Relaxed surfaces of BaCa3P2Li6N8 (P-3m1)

Miller indices refer to the conventional cell with roughly a = 6.8 Å, c = 5.7 Å. A slab's termination, or an adsorbate's site, needn't be the most stable one. Unless it was free, the lattice is the bulk crystal's, which may come from another functional.

A (20-21) slab (4 Ba, 12 Ca, 24 Li, 32 N and 8 P atoms), relaxed in r2SCAN with the first 40 atoms held:
80
Lattice="6.917 0 0 -3.4585 12.7709 0 0 0 25.3369" pbc="T T F"
Li 3.458 0.089 10.545
P 0 0.008 10.582
Li 1.79 6.425 10.638
Li 5.127 6.425 10.638
N -2.064 11.871 11.011
N 2.064 11.871 11.011
N 3.458 1.937 11.169
Ca 1.729 3.576 11.346
Ca 5.188 3.576 11.346
N 3.458 5.663 11.324
Ba 0 9.961 11.346
Ca 3.458 9.961 11.346
N 0 1.489 11.368
N 0 5.214 11.523
N -2.064 8.051 11.681
N 2.064 8.051 11.681
Li 1.669 0.726 12.054
Li 5.248 0.726 12.054
Li 0 7.062 12.146
P 3.458 7.143 12.11
P 0 4.989 13.227
Li 3.458 5.069 13.19
Li -1.79 11.406 13.283
Li 1.79 11.406 13.283
N 1.395 4.081 13.656
N 5.522 4.081 13.656
N 3.458 6.918 13.814
Ca 0 2.171 13.991
Ba 3.458 2.171 13.991
N 0 6.469 14.013
Ca -1.729 8.556 13.991
Ca 1.729 8.556 13.991
N 3.458 10.643 13.969
N 0 10.194 14.168
N 1.395 0.261 14.326
N 5.522 0.261 14.326
Li 1.669 5.707 14.699
Li 5.248 5.707 14.699
Li 0 12.043 14.792
P 3.458 12.124 14.755
Li 0 8.235 7.746
Li 1.651 1.322 8.191
Li 5.266 1.322 8.191
N 2.068 6.919 8.371
N 4.849 6.919 8.371
P 3.458 7.741 8.381
Ba 0 4.919 8.472
Ca -1.686 11.37 8.642
Ca 1.686 11.37 8.642
N 3.458 0.693 8.677
Ca 3.458 4.938 8.724
N 3.458 9.289 8.737
N 0 0.244 8.903
N 0 9.747 8.882
N 2.057 3.082 9.027
N 4.86 3.082 9.027
Li -1.599 8.604 9.439
Li 1.599 8.604 9.439
P 3.458 2.161 9.466
Li 0 2.107 9.561
Li 3.458 10.025 15.776
Li 1.86 3.528 15.898
Li 5.057 3.528 15.898
P 0 9.971 15.871
N -1.402 9.05 16.31
N 1.402 9.05 16.31
N 3.458 11.888 16.434
N 3.458 2.385 16.454
N 0 2.843 16.6
Ca 0 7.194 16.613
Ca 1.772 0.762 16.695
Ca 5.145 0.762 16.695
N 0 11.438 16.66
Ba 3.458 7.212 16.865
P 0 4.391 16.956
N -1.391 5.213 16.966
N 1.391 5.213 16.966
Li -1.808 10.81 17.146
Li 1.808 10.81 17.146
Li 3.458 3.896 17.591

A (10-11) slab (3 Ba, 9 Ca, 18 Li, 24 N and 6 P atoms), relaxed in r2SCAN with the first 22 atoms held:
60
Lattice="6.917 0 0 -3.4585 8.2272 0 0 0 28.1183" pbc="T T F"
Ca -1.729 6.046 12.006
Ca 1.729 6.046 12.006
Li 1.79 0.745 12.252
Li 5.127 0.745 12.252
N 3.458 7.541 12.7
N 0 8.03 12.656
N 2.064 1.95 13.762
N 4.853 1.95 13.762
Li 0 0.863 13.885
P 3.458 0.952 13.877
Ba 0 3.866 14.059
Ca 3.458 3.866 14.059
P 3.458 6.78 14.241
Li 0 6.868 14.233
N -2.064 5.782 14.356
N 2.064 5.782 14.356
N 3.458 0.19 15.418
N 3.458 7.929 15.462
Li -1.79 6.986 15.866
Li 1.79 6.986 15.866
Ca 1.729 1.685 16.112
Ca 5.188 1.685 16.112
Ca 5.269 2.737 7.985
Li 1.695 4.648 8.131
Li -1.952 5.248 8.373
N -0.191 4.345 8.531
N 3.431 3.787 8.624
N 1.386 6.334 9.646
N -1.403 6.469 9.722
Ba 0.069 0.039 9.832
Li 3.154 5.248 9.85
P -0.043 5.439 9.759
Li 0.541 3.163 9.962
Ca 3.484 0.052 10.092
N 4.838 1.929 10.059
P 3.403 2.929 10.062
N 2.06 1.92 10.251
N 3.468 4.041 11.344
N -0.012 4.597 11.267
Li 5.303 3.267 11.423
Li 1.937 2.994 11.887
Li 1.937 4.738 16.232
Li -1.614 4.464 16.695
N 3.468 3.691 16.774
N -0.012 3.134 16.852
N 2.06 5.811 17.868
Ca 3.484 7.68 18.027
P 3.403 4.803 18.057
N -2.079 5.802 18.059
Li 0.541 4.569 18.156
Li 3.154 2.483 18.269
Ba 0.069 7.692 18.286
N 5.514 1.263 18.396
P -0.043 2.292 18.359
N 1.386 1.397 18.472
N 3.431 3.944 19.494
N -0.191 3.386 19.587
Li 4.965 2.483 19.745
Li 1.695 3.083 19.987
Ca -1.648 4.994 20.133

A (10-10) slab (4 Ba, 12 Ca, 24 Li, 32 N and 8 P atoms), relaxed in r2SCAN with the first 32 atoms held:
80
Lattice="6.917 0 0 0 11.2788 0 0 0 27.7805" pbc="T T F"
Li 3.458 2.184 11.824
Li 3.458 7.824 11.824
P 0 2.13 11.894
N 0 3.807 11.894
P 0 7.77 11.894
N 0 9.446 11.894
N 1.395 1.53 12.699
N 5.522 1.53 12.699
N 1.395 7.169 12.699
N 5.522 7.169 12.699
Li 1.669 3.455 12.857
Li 5.248 3.455 12.857
Li 1.669 9.094 12.857
Li 5.248 9.094 12.857
Ca 0 0 13.89
Ba 3.458 0 13.89
Ca 0 5.639 13.89
Ba 3.458 5.639 13.89
Li 1.669 2.184 14.924
Li 5.248 2.184 14.924
Li 1.669 7.824 14.924
Li 5.248 7.824 14.924
N 1.395 4.11 15.082
N 5.522 4.11 15.082
N 1.395 9.749 15.082
N 5.522 9.749 15.082
N 0 1.833 15.887
P 0 3.509 15.887
N 0 7.472 15.887
P 0 9.149 15.887
Li 3.458 3.455 15.957
Li 3.458 9.094 15.957
Ba 0 10.771 7.873
Ca 3.458 5.539 8.128
N 1.996 9.671 9.029
N 4.921 9.671 9.029
N 2.103 4.103 9.177
N 4.814 4.103 9.177
Li 1.703 2.22 9.254
Li 5.214 2.22 9.254
Li 1.576 7.784 9.263
Li 5.341 7.784 9.263
N 3.458 7.42 9.692
P 3.458 9.143 9.736
Li 0 3.612 9.814
N 3.458 1.852 9.983
P 3.458 3.514 9.974
Li 0 9.125 10.068
N 0 1.547 10.241
N 0 7.2 10.329
Ca 1.785 0.006 10.827
Ca 5.132 0.006 10.827
Ca 1.648 5.57 10.909
Ca 5.269 5.57 10.909
N 3.458 9.705 11.375
N 3.458 4.129 11.604
N 3.458 1.51 16.177
N 3.458 7.213 16.405
Ca 1.648 0.07 16.872
Ca 5.269 0.07 16.872
Ca 1.785 5.633 16.954
Ca 5.132 5.633 16.954
N 0 4.092 17.539
N 0 9.718 17.451
Li 0 7.793 17.713
P 3.458 2.126 17.807
N 3.458 3.788 17.798
Li 0 2.028 17.966
P 3.458 7.775 18.045
N 3.458 9.498 18.089
Li 1.703 3.42 18.527
Li 5.214 3.42 18.527
Li 1.576 9.134 18.517
Li 5.341 9.134 18.517
N 2.103 1.536 18.603
N 4.814 1.536 18.603
N 1.996 7.247 18.751
N 4.921 7.247 18.751
Ca 3.458 0.1 19.652
Ba 0 6.147 19.908
